Relaxed structures from a DFT study of Mg on W's site at the stacking fault on (110) in WSi2 (I4/mmm)

They can include metastable forms and reference structures, such as a clean host or a free molecule. Learned potentials proposed many of the starting structures, and made any amorphous part.

A guest at one site (MgSi88W43), relaxed in r2SCAN:
132
Lattice="9.0289 0 0 4.4602 7.8503 0 -2.2572 0 24.9182" pbc="T T T"
Si 1.114 0.648 1.168
Si 5.628 0.648 1.169
W 3.372 1.962 1.167
W 7.886 1.962 1.166
Si 5.63 3.277 1.169
Si 10.145 3.277 1.169
Si 3.343 4.574 1.169
Si 7.858 4.573 1.17
W 5.602 5.888 1.166
W 10.116 5.888 1.167
Si 7.861 7.202 1.169
Si 12.375 7.202 1.169
W -0.001 0 3.437
Si 2.26 1.315 3.439
Si 6.773 1.314 3.438
Si 4.484 2.61 3.44
Si 9 2.611 3.439
W 2.228 3.927 3.437
W 6.745 3.925 3.437
Si 4.488 5.239 3.437
Si 9.003 5.24 3.44
Si 6.716 6.536 3.438
Si 11.229 6.536 3.441
W 8.976 7.848 3.438
Si 1.112 0.648 5.714
Si 5.626 0.649 5.709
W 3.372 1.963 5.704
W 7.886 1.963 5.704
Si 5.632 3.277 5.713
Si 10.146 3.276 5.709
Si 3.346 4.57 5.704
Si 7.859 4.572 5.713
W 5.602 5.888 5.706
W 10.117 5.887 5.721
Si 7.858 7.206 5.703
Si 12.374 7.203 5.712
W 4.525 0.004 7.985
Si 2.242 1.31 7.987
Si 6.78 1.311 7.976
Si 4.5 2.615 7.982
Si 8.992 2.613 7.976
W 2.219 3.92 7.986
W 6.748 3.928 7.964
Si 4.484 5.238 7.972
Si 8.992 5.232 7.983
Si 6.72 6.538 7.973
Si 11.241 6.544 7.982
W 4.455 7.846 7.962
Si 5.694 0.606 10.243
Mg 3.372 1.963 10.233
W 7.887 1.963 10.245
Si 1.048 3.319 10.244
Si 3.387 4.558 10.231
Si 7.867 4.586 10.242
W 5.603 5.888 10.233
W 10.117 5.888 10.24
Si 3.338 7.191 10.241
Si 7.82 7.22 10.232
Si 1.161 0.619 10.256
Si 5.585 3.308 10.259
Si 3.39 0.631 12.458
Si 7.923 0.625 12.462
W 1.121 1.953 12.468
W 5.625 1.973 12.469
Si 3.356 3.292 12.462
Si 7.852 3.3 12.462
Si 5.632 4.567 12.478
Si 10.139 4.574 12.482
W 3.337 5.898 12.497
W 7.868 5.877 12.499
Si 5.574 7.21 12.477
Si 10.094 7.202 12.482
W 2.253 0.006 14.728
W 6.776 0 14.737
Si -0.005 1.321 14.73
Si 4.52 1.309 14.726
Si 2.225 2.616 14.726
Si 6.751 2.604 14.73
W 4.493 3.92 14.727
W 8.999 3.926 14.737
Si 2.233 5.237 14.738
Si 6.746 5.237 14.737
Si 4.46 6.539 14.737
Si 8.972 6.539 14.738
Si -1.144 0.646 17.004
Si 3.368 0.648 17.002
W 1.116 1.961 17
W 5.629 1.964 16.999
Si 3.377 3.277 17.002
Si 7.89 3.279 17.004
Si 1.085 4.571 17.007
Si 5.599 4.572 17.007
W 3.346 5.886 17.003
W 7.859 5.889 17.004
Si 5.607 7.203 17.005
Si 10.12 7.204 17.007
W 2.258 0 19.275
W 6.772 0 19.273
Si 0.003 1.315 19.272
Si 4.516 1.315 19.273
Si 2.229 2.61 19.273
Si 6.743 2.61 19.273
W 4.487 3.925 19.275
W 9.001 3.925 19.273
Si 2.232 5.239 19.275
Si 6.746 5.239 19.275
Si 4.459 6.536 19.275
Si 8.973 6.536 19.275
Si -1.143 0.649 21.545
Si 3.371 0.648 21.545
W 1.115 1.963 21.543
W 5.63 1.962 21.544
Si 3.373 3.277 21.545
Si 7.888 3.277 21.545
Si 1.086 4.573 21.545
Si 5.601 4.573 21.545
W 3.345 5.888 21.544
W 7.86 5.888 21.544
Si 5.604 7.202 21.545
Si 10.118 7.202 21.545
W 2.257 0 23.815
W 6.772 0 23.815
Si 0.002 1.315 23.816
Si 4.516 1.314 23.816
Si 2.228 2.611 23.816
Si 6.743 2.611 23.816
W 4.487 3.925 23.815
W 9.002 3.925 23.814
Si 2.231 5.239 23.816
Si 6.746 5.24 23.816
Si 4.459 6.536 23.816
Si 8.973 6.536 23.817

A guest at one site (MgSi88W43), relaxed in r2SCAN:
132
Lattice="9.0289 0 0 4.4602 7.8503 0 -2.2572 0 24.9182" pbc="T T T"
Si 1.116 0.65 1.15
Si 12.373 7.201 1.15
Si 5.628 0.648 1.157
W 3.374 1.964 1.164
W 7.884 1.967 1.167
Si 5.631 3.277 1.161
Si 10.145 3.277 1.157
Si 3.344 4.573 1.157
Si 7.858 4.573 1.161
W 5.605 5.883 1.167
W 10.115 5.887 1.164
Si 7.861 7.202 1.158
W 0 0.001 3.409
W 4.514 0.001 3.434
Si 2.262 1.317 3.421
Si 6.771 1.31 3.425
Si 4.485 2.611 3.433
Si 9.004 2.611 3.424
W 2.23 3.926 3.433
Si 4.484 5.24 3.423
Si 9.004 5.24 3.433
Si 6.718 6.541 3.425
Si 11.227 6.534 3.422
W 6.744 3.926 3.469
Si 1.118 0.654 5.629
Si 12.371 7.198 5.63
Si 5.624 0.648 5.699
W 7.895 1.95 5.72
W 3.369 1.96 5.706
Si 5.622 3.271 5.714
Si 10.147 3.279 5.697
Si 3.342 4.572 5.696
Si 7.866 4.58 5.714
W 5.593 5.902 5.72
W 10.119 5.892 5.705
Si 7.864 7.203 5.699
Mg 0.001 0 7.957
W 4.515 0 7.996
Si 2.269 1.32 7.983
Si 6.744 1.339 7.98
Si 4.476 2.613 7.981
Si 8.995 2.651 7.981
W 2.23 3.925 7.975
W 6.745 3.925 7.998
Si 4.495 5.199 7.981
Si 9.013 5.237 7.981
Si 6.746 6.511 7.98
Si 11.221 6.53 7.983
W 7.916 1.954 10.235
Si 5.583 3.283 10.244
Si 7.908 4.566 10.244
W 5.574 5.895 10.235
Si 5.659 0.647 10.252
Si 1.128 0.658 10.297
W 3.367 1.959 10.254
Si 1.097 3.276 10.257
Si 3.364 4.573 10.258
W 10.124 5.891 10.255
Si 3.333 7.192 10.297
Si 7.831 7.203 10.251
Si 3.401 0.641 12.481
Si 7.909 0.649 12.489
W 1.109 1.969 12.49
W 5.628 1.963 12.478
Si 3.344 3.283 12.484
Si 7.854 3.279 12.477
Si 5.636 4.57 12.477
Si 10.145 4.567 12.484
W 3.351 5.881 12.491
W 7.86 5.886 12.477
Si 5.581 7.2 12.49
Si 10.087 7.21 12.481
W 2.26 0 14.732
W 6.768 -0.001 14.732
Si 0.003 1.311 14.745
Si 4.515 1.314 14.741
Si 2.23 2.613 14.745
Si 6.741 2.613 14.74
W 4.489 3.925 14.73
W 9 3.925 14.73
Si 2.229 5.237 14.745
Si 6.748 5.237 14.741
Si 4.457 6.539 14.746
Si 8.973 6.536 14.741
Si -1.147 0.646 17.012
Si 3.369 0.647 17.011
W 1.115 1.962 17.002
W 5.629 1.962 17.001
Si 3.377 3.279 17.011
Si 7.891 3.279 17.01
Si 1.083 4.571 17.011
Si 5.598 4.571 17.01
W 3.345 5.888 17.001
W 7.859 5.888 17.002
Si 5.607 7.204 17.012
Si 10.12 7.203 17.011
W 2.257 0 19.274
W 6.772 0 19.273
Si 0.003 1.315 19.276
Si 4.517 1.315 19.277
Si 2.228 2.61 19.277
Si 6.742 2.61 19.277
W 4.487 3.925 19.273
W 9.002 3.925 19.274
Si 2.232 5.24 19.277
Si 6.747 5.24 19.276
Si 4.458 6.535 19.277
Si 8.972 6.535 19.277
Si -1.143 0.648 21.543
Si 3.371 0.648 21.543
W 1.115 1.963 21.544
W 5.63 1.962 21.542
Si 3.374 3.277 21.544
Si 7.888 3.277 21.543
Si 1.087 4.573 21.543
Si 5.601 4.573 21.544
W 3.345 5.888 21.542
W 7.859 5.887 21.543
Si 5.603 7.202 21.543
Si 10.118 7.202 21.543
W 2.257 0 23.812
W 6.772 0 23.813
Si 0.002 1.315 23.809
Si 4.516 1.315 23.81
Si 2.229 2.611 23.81
Si 6.743 2.611 23.81
W 4.487 3.925 23.812
W 9.002 3.925 23.813
Si 2.232 5.239 23.81
Si 6.745 5.239 23.81
Si 4.459 6.535 23.81
Si 8.972 6.535 23.809

A guest at one site (MgSi88W43), relaxed in r2SCAN:
132
Lattice="9.0289 0 0 4.4602 7.8503 0 -2.2572 0 24.9182" pbc="T T T"
W 3.372 1.963 1.14
Si 1.112 0.647 1.152
Si 5.63 0.653 1.153
W 7.887 1.963 1.163
Si 5.632 3.278 1.152
Si 10.143 3.272 1.153
Si 3.349 4.573 1.153
Si 7.859 4.574 1.161
W 5.602 5.888 1.163
W 10.117 5.888 1.199
Si 7.856 7.203 1.153
Si 12.375 7.202 1.161
W 0.006 0.004 3.434
Si 2.254 1.312 3.365
Si 6.772 1.316 3.428
Si 4.491 2.614 3.365
Si 9.001 2.609 3.427
W 6.739 3.922 3.433
Si 4.491 5.237 3.428
Si 8.993 5.234 3.443
Si 6.714 6.538 3.428
Si 11.241 6.542 3.443
W 4.506 0.013 3.451
W 2.237 3.913 3.451
Si 1.092 0.636 5.713
Si 5.66 0.609 5.707
Mg 3.373 1.963 5.703
W 7.887 1.963 5.715
Si 5.653 3.289 5.712
Si 10.113 3.316 5.707
Si 3.326 4.622 5.709
Si 7.849 4.569 5.707
W 5.602 5.888 5.713
W 10.117 5.888 5.716
Si 7.879 7.153 5.709
Si 12.385 7.207 5.707
W 0.001 0 7.993
W 4.505 0.013 7.977
Si 2.26 1.31 8.038
Si 6.772 1.313 7.989
Si 4.485 2.615 8.038
Si 9.002 2.613 7.989
W 2.24 3.913 7.977
W 6.743 3.925 7.993
Si 4.49 5.235 7.989
Si 8.992 5.233 7.976
Si 6.715 6.541 7.989
Si 11.242 6.542 7.976
W 7.887 1.963 10.242
Si 7.883 4.57 10.248
W 5.603 5.888 10.25
W 10.117 5.888 10.209
Si 3.322 7.205 10.247
Si 1.135 0.645 10.255
Si 5.659 0.648 10.254
W 3.372 1.963 10.268
Si 1.086 3.278 10.254
Si 5.61 3.28 10.255
Si 3.377 4.571 10.255
Si 7.829 7.205 10.255
Si 3.401 0.644 12.485
Si 7.911 0.646 12.478
W 1.113 1.967 12.479
W 5.631 1.959 12.48
Si 3.344 3.281 12.485
Si 7.862 3.28 12.478
Si 5.629 4.569 12.482
Si 10.14 4.578 12.476
W 3.34 5.891 12.476
W 7.865 5.884 12.477
Si 5.575 7.207 12.482
Si 10.094 7.199 12.476
W 2.257 0 14.729
W 6.772 -0.001 14.732
Si 0.001 1.313 14.74
Si 4.517 1.312 14.74
Si 2.227 2.613 14.74
Si 6.743 2.612 14.74
W 4.487 3.926 14.73
W 9.001 3.925 14.731
Si 2.232 5.237 14.74
Si 6.746 5.237 14.741
Si 4.458 6.538 14.74
Si 8.972 6.538 14.74
Si -1.147 0.646 17.007
Si 3.368 0.646 17.009
W 1.115 1.962 16.999
W 5.629 1.963 17
Si 3.377 3.279 17.008
Si 7.891 3.279 17.008
Si 1.083 4.571 17.009
Si 5.598 4.572 17.008
W 3.345 5.887 17
W 7.859 5.888 16.999
Si 5.606 7.204 17.008
Si 10.121 7.204 17.007
W 2.257 0 19.272
W 6.771 0 19.273
Si 0.002 1.315 19.273
Si 4.517 1.315 19.273
Si 2.228 2.61 19.273
Si 6.742 2.61 19.274
W 4.488 3.925 19.273
W 9.002 3.925 19.271
Si 2.232 5.24 19.273
Si 6.747 5.24 19.274
Si 4.458 6.535 19.273
Si 8.972 6.535 19.274
Si -1.144 0.648 21.539
Si 3.371 0.647 21.54
W 1.115 1.963 21.543
W 5.629 1.962 21.543
Si 3.374 3.277 21.539
Si 7.888 3.278 21.54
Si 1.086 4.574 21.54
Si 5.602 4.574 21.541
W 3.345 5.888 21.543
W 7.86 5.888 21.542
Si 5.604 7.202 21.541
Si 10.117 7.202 21.541
Si 0 1.313 23.799
Si 4.516 1.314 23.806
Si 2.23 2.612 23.799
Si 6.743 2.611 23.806
W 4.489 3.926 23.813
W 8.999 3.929 23.815
Si 2.232 5.24 23.806
Si 6.747 5.24 23.81
Si 4.458 6.536 23.806
Si 8.972 6.535 23.81
W 6.72 7.846 23.815
W 11.23 7.849 23.813

A guest at one site (MgSi88W43), relaxed in r2SCAN:
132
Lattice="9.0289 0 0 4.4602 7.8503 0 -2.2572 0 24.9182" pbc="T T T"
Si 1.094 0.636 1.168
Si 5.661 0.611 1.167
Mg 3.372 1.962 1.164
W 7.887 1.962 1.169
Si 5.651 3.289 1.168
Si 10.113 3.314 1.167
Si 3.328 4.62 1.167
Si 7.854 4.571 1.167
W 5.603 5.888 1.168
W 10.117 5.888 1.17
Si 7.877 7.155 1.168
Si 12.38 7.204 1.167
W 0.006 0.003 3.447
W 4.508 0.012 3.433
Si 6.772 1.316 3.449
Si 9.002 2.608 3.449
W 2.237 3.913 3.433
W 6.739 3.922 3.447
Si 4.49 5.237 3.449
Si 8.994 5.234 3.433
Si 6.715 6.538 3.449
Si 11.24 6.541 3.433
Si 2.257 1.314 3.507
Si 4.488 2.611 3.507
Si 1.109 0.645 5.722
Si 5.627 0.651 5.72
W 3.373 1.963 5.742
W 7.887 1.963 5.719
Si 5.636 3.28 5.722
Si 10.147 3.274 5.72
Si 3.346 4.57 5.721
Si 7.856 4.571 5.714
W 5.603 5.888 5.719
W 10.117 5.888 5.687
Si 7.86 7.205 5.72
Si 12.379 7.204 5.713
Si 2.258 1.311 7.994
Si 6.774 1.312 7.987
Si 4.487 2.614 7.994
Si 9 2.613 7.987
W 2.227 3.93 7.985
W 6.746 3.926 7.987
Si 4.49 5.237 7.988
Si 9.005 5.238 7.983
Si 6.716 6.538 7.987
Si 11.229 6.537 7.983
W 4.458 7.849 7.987
W 8.977 7.846 7.985
Si 1.139 0.645 10.249
Si 5.654 0.646 10.248
W 3.373 1.963 10.24
W 7.887 1.963 10.24
Si 1.09 3.28 10.247
Si 5.605 3.279 10.249
Si 3.369 4.572 10.248
Si 7.886 4.572 10.247
W 5.602 5.888 10.24
W 10.117 5.888 10.24
Si 3.319 7.203 10.247
Si 7.835 7.204 10.248
Si 3.396 0.646 12.474
Si 7.912 0.646 12.473
W 1.114 1.963 12.474
W 5.629 1.963 12.476
Si 3.346 3.279 12.474
Si 7.862 3.279 12.473
Si 5.628 4.572 12.473
Si 10.141 4.571 12.473
W 3.345 5.888 12.476
W 7.859 5.888 12.474
Si 5.578 7.204 12.474
Si 10.091 7.204 12.473
W 2.257 0.001 14.727
W 6.771 0 14.728
Si 0.002 1.312 14.733
Si 4.516 1.312 14.734
Si 2.227 2.613 14.733
Si 6.742 2.613 14.733
W 4.487 3.925 14.728
W 9.002 3.925 14.726
Si 2.232 5.237 14.733
Si 6.747 5.238 14.734
Si 4.458 6.538 14.733
Si 8.971 6.537 14.734
Si -1.148 0.646 16.999
Si 3.367 0.645 17.001
W 1.114 1.962 16.997
W 5.629 1.962 16.997
Si 3.377 3.279 16.999
Si 7.891 3.28 17.001
Si 1.082 4.572 17.001
Si 5.598 4.572 17.001
W 3.345 5.888 16.997
W 7.859 5.887 16.996
Si 5.607 7.204 17.001
Si 10.12 7.203 17.001
Si 0.001 1.314 19.259
Si 4.517 1.315 19.266
Si 2.229 2.611 19.259
Si 6.742 2.61 19.266
W 4.489 3.926 19.27
W 8.999 3.93 19.272
Si 2.232 5.24 19.266
Si 6.748 5.241 19.27
Si 4.458 6.535 19.266
Si 8.971 6.535 19.27
W 6.72 7.846 19.272
W 11.23 7.849 19.27
Si -1.145 0.647 21.529
Si 3.372 0.652 21.532
W 1.115 1.963 21.515
W 5.629 1.962 21.54
Si 3.375 3.278 21.53
Si 7.887 3.273 21.532
Si 1.091 4.572 21.531
Si 5.601 4.573 21.539
W 3.345 5.888 21.54
Si 5.599 7.203 21.532
Si 10.118 7.202 21.539
W 7.86 5.888 21.574
Si -0.001 1.313 23.742
Si 2.231 2.612 23.741
W 2.25 0.013 23.825
W 6.778 0.004 23.809
Si 4.514 1.316 23.805
Si 6.745 2.609 23.804
W 4.481 3.922 23.809
W 9.009 3.913 23.825
Si 2.232 5.237 23.805
Si 6.736 5.234 23.821
Si 4.458 6.539 23.804
Si 8.983 6.542 23.821

A guest at one site (MgSi88W43), relaxed in r2SCAN:
132
Lattice="9.0289 0 0 4.4602 7.8503 0 -2.2572 0 24.9182" pbc="T T T"
Si 1.116 0.646 1.178
Si 5.631 0.649 1.239
W 3.38 1.95 1.16
W 7.881 1.959 1.175
Si 5.631 3.274 1.179
Si 10.135 3.271 1.162
Si 3.354 4.579 1.162
Si 7.858 4.576 1.178
W 5.608 5.891 1.175
W 10.11 5.9 1.16
Si 7.858 7.2 1.239
Si 12.373 7.204 1.179
W 0 0 3.445
Si 9 2.61 3.444
W 2.23 3.925 3.412
W 6.745 3.925 3.445
Si 4.49 5.24 3.444
W 4.515 0 3.469
Si 2.258 1.311 3.451
Si 6.776 1.316 3.453
Si 4.489 2.609 3.452
Si 9 5.241 3.451
Si 6.714 6.534 3.453
Si 11.231 6.539 3.451
Si 1.111 0.646 5.717
Si 5.627 0.647 5.723
W 3.37 1.967 5.715
W 7.889 1.964 5.717
Si 5.634 3.279 5.716
Si 10.15 3.28 5.712
Si 3.339 4.571 5.712
Si 7.855 4.571 5.717
W 5.601 5.887 5.717
W 10.12 5.883 5.715
Si 7.863 7.203 5.723
Si 12.379 7.204 5.716
W 0 0 7.986
W 4.514 0 7.986
Si 2.26 1.313 7.983
Si 6.775 1.313 7.985
Si 4.485 2.613 7.983
Si 9.001 2.613 7.983
W 2.23 3.925 7.987
W 6.745 3.925 7.986
Si 4.489 5.237 7.982
Si 9.005 5.238 7.983
Si 6.715 6.538 7.984
Si 11.23 6.537 7.983
Si 1.141 0.646 10.243
Si 5.654 0.646 10.245
W 3.373 1.962 10.24
W 7.887 1.963 10.238
Si 1.091 3.279 10.243
Si 5.604 3.278 10.244
Si 3.37 4.571 10.243
Si 7.886 4.572 10.244
W 5.602 5.888 10.238
W 10.117 5.888 10.24
Si 3.32 7.203 10.244
Si 7.835 7.204 10.244
Si 3.397 0.646 12.469
Si 7.912 0.647 12.469
W 1.115 1.962 12.473
W 5.63 1.963 12.475
Si 3.346 3.279 12.469
Si 7.862 3.279 12.47
Si 5.628 4.572 12.469
Si 10.141 4.571 12.47
W 3.345 5.887 12.475
W 7.859 5.888 12.473
Si 5.577 7.204 12.468
Si 10.091 7.204 12.469
W 2.257 0 14.726
W 6.772 0 14.726
Si 0.002 1.313 14.73
Si 4.517 1.313 14.728
Si 2.227 2.613 14.729
Si 6.743 2.613 14.73
W 4.487 3.925 14.727
W 9.002 3.925 14.726
Si 2.231 5.237 14.73
Si 6.747 5.237 14.73
Si 4.457 6.538 14.728
Si 8.972 6.537 14.73
Si -1.147 0.646 16.997
Si 3.369 0.647 16.99
W 1.112 1.967 16.997
W 5.631 1.964 16.996
Si 3.376 3.279 16.996
Si 7.892 3.28 17.001
Si 1.082 4.571 17.001
Si 5.598 4.572 16.997
W 3.343 5.886 16.996
W 7.862 5.883 16.998
Si 5.605 7.203 16.989
Si 10.121 7.204 16.996
W 2.257 0 19.244
W 6.771 0 19.268
Si 0.001 1.311 19.261
Si 4.518 1.316 19.26
Si 2.232 2.609 19.262
Si 6.742 2.61 19.269
W 4.487 3.925 19.268
W 9.001 3.925 19.301
Si 2.232 5.24 19.269
Si 6.742 5.241 19.261
Si 4.456 6.535 19.26
Si 8.973 6.54 19.262
Si -1.141 0.647 21.534
Si 3.373 0.65 21.474
W 5.623 1.959 21.538
Si 3.374 3.274 21.535
Si 5.6 4.577 21.534
W 3.351 5.891 21.538
Si 5.601 7.201 21.474
Si 10.116 7.204 21.535
W 1.122 1.951 21.553
Si 7.878 3.271 21.551
Si 1.097 4.579 21.551
W 7.852 5.9 21.553
Mg 2.257 0 23.816
W 6.772 0 23.816
Si 4.536 1.326 23.816
Si -0.031 1.352 23.816
Si 6.739 2.608 23.815
Si 2.212 2.657 23.815
W 4.487 3.925 23.816
W 9.002 3.925 23.816
Si 2.236 5.242 23.816
Si 6.762 5.193 23.816
Si 4.439 6.524 23.815
Si 9.006 6.499 23.815
